Relaxed structures from a DFT study of one Ag atom on free-standing monolayer 1H-MoS2 with two S vacancies, one in each face and as close as they can be

They can include metastable forms and reference structures, such as a clean host or a free molecule. Learned potentials proposed many of the starting structures, and made any amorphous part.

A slab (AgMo27S52, net moment 1 μB), relaxed in r2SCAN+rVV10:
80
Lattice="14.2758 8.2421 0 -14.2758 8.2421 0 0 0 17" pbc="T T F"
S -1.559 2.71 6.601
S 1.522 2.657 6.621
S -4.752 2.77 6.605
S 4.735 2.757 6.607
S -9.537 5.527 6.609
S -6.352 5.524 6.602
S -3.172 5.506 6.602
S -0.004 5.492 6.61
S 3.156 5.481 6.606
S 6.348 5.515 6.603
S 9.549 5.538 6.609
S -11.225 8.261 6.614
S -7.967 8.271 6.605
S -4.763 8.274 6.603
S -1.588 8.264 6.602
S 1.585 8.255 6.602
S 4.76 8.255 6.602
S 7.959 8.27 6.603
S 11.207 8.289 6.621
S -6.344 11.019 6.603
S -3.151 11.041 6.603
S 0.003 11.023 6.604
S 3.162 11.02 6.601
S 6.342 11.012 6.602
S 1.552 13.819 6.597
S -1.508 13.852 6.624
Mo 1.446 0.836 8.183
Mo -1.478 0.944 8.173
Mo -0.014 3.648 8.17
Mo 3.146 3.643 8.165
Mo -6.347 3.689 8.156
Mo -3.167 3.674 8.161
Mo 6.337 3.682 8.157
Mo -11.136 6.44 8.17
Mo -7.946 6.438 8.158
Mo -4.759 6.435 8.155
Mo -1.589 6.426 8.158
Mo 1.58 6.417 8.159
Mo 4.751 6.417 8.156
Mo 7.946 6.438 8.157
Mo 11.148 6.464 8.165
Mo -9.564 9.179 8.164
Mo -6.36 9.185 8.155
Mo -3.169 9.196 8.155
Mo 0.001 9.181 8.156
Mo 3.171 9.18 8.155
Mo 6.355 9.176 8.155
Mo 9.549 9.19 8.161
Mo -4.747 11.943 8.157
Mo 1.579 11.943 8.16
Mo 4.75 11.93 8.157
Mo -1.559 11.96 8.161
Mo 0.079 14.783 8.173
S -1.574 2.726 9.734
S 1.536 2.679 9.723
S -4.759 2.774 9.712
S 4.745 2.762 9.714
S -9.527 5.52 9.715
S -6.35 5.524 9.71
S -3.175 5.512 9.713
S -0.005 5.504 9.715
S 3.16 5.489 9.712
S 6.348 5.517 9.708
S 9.541 5.533 9.71
S -11.195 8.263 9.728
S -7.957 8.271 9.712
S -4.763 8.275 9.707
S -1.589 8.266 9.709
S 1.586 8.258 9.71
S 4.76 8.256 9.707
S 7.953 8.269 9.711
S 11.188 8.289 9.713
S -6.343 11.018 9.708
S -3.155 11.036 9.71
S 0.003 11.015 9.711
S 3.165 11.014 9.712
S 6.342 11.01 9.71
S -1.517 13.836 9.71
S 1.558 13.796 9.737
Ag 14.24 8.246 10.403

A slab (Mo27S52), relaxed in r2SCAN+rVV10:
79
Lattice="14.2758 8.2421 0 -14.2758 8.2421 0 0 0 17" pbc="T T F"
S -1.54 2.634 6.948
S 1.538 2.633 6.948
S -4.748 2.741 6.946
S 4.746 2.741 6.946
S -6.352 5.498 6.948
S -3.163 5.465 6.946
S 3.162 5.465 6.947
S 6.35 5.498 6.948
S -7.963 8.249 6.947
S -4.759 8.242 6.949
S -1.586 8.235 6.947
S 1.584 8.235 6.948
S 4.758 8.242 6.949
S 7.961 8.249 6.946
S -11.227 8.258 6.948
S 11.225 8.259 6.948
S -6.34 10.994 6.948
S -3.152 11.013 6.946
S -0.001 11.003 6.946
S 3.15 11.013 6.946
S 6.338 10.994 6.948
S -1.511 13.835 6.948
S 1.51 13.835 6.948
S -9.55 5.513 6.95
S -0.001 5.458 6.95
S 9.548 5.513 6.95
Mo -1.428 0.824 8.5
Mo 1.425 0.823 8.5
Mo -3.154 3.621 8.5
Mo -0.001 3.6 8.5
Mo 3.152 3.621 8.5
Mo -6.344 3.662 8.5
Mo 6.342 3.662 8.5
Mo -11.159 6.442 8.5
Mo -7.951 6.418 8.5
Mo -4.754 6.4 8.5
Mo -1.584 6.391 8.5
Mo 1.582 6.391 8.5
Mo 4.752 6.4 8.5
Mo 7.949 6.418 8.5
Mo 11.158 6.442 8.5
Mo -9.564 9.162 8.5
Mo -6.357 9.158 8.5
Mo -3.167 9.168 8.5
Mo -0.001 9.16 8.5
Mo 3.165 9.168 8.5
Mo 6.356 9.158 8.5
Mo 9.562 9.162 8.5
Mo -4.744 11.918 8.5
Mo -1.561 11.943 8.5
Mo 1.559 11.943 8.5
Mo 4.742 11.918 8.5
Mo -0.001 14.837 8.5
S -9.55 5.513 10.05
S -0.001 5.458 10.05
S 9.548 5.513 10.05
S -1.54 2.633 10.052
S 1.538 2.632 10.052
S -4.748 2.741 10.054
S 4.746 2.741 10.054
S -6.352 5.498 10.052
S -3.164 5.465 10.053
S 3.162 5.465 10.054
S 6.351 5.498 10.052
S -7.963 8.249 10.053
S -4.759 8.242 10.051
S -1.586 8.235 10.052
S 1.584 8.235 10.052
S 4.758 8.242 10.051
S 7.961 8.249 10.054
S -11.227 8.258 10.052
S 11.225 8.259 10.052
S -6.34 10.994 10.052
S -3.152 11.013 10.053
S -0.001 11.003 10.054
S 3.15 11.013 10.053
S 6.338 10.994 10.052
S -1.511 13.835 10.052
S 1.51 13.835 10.052
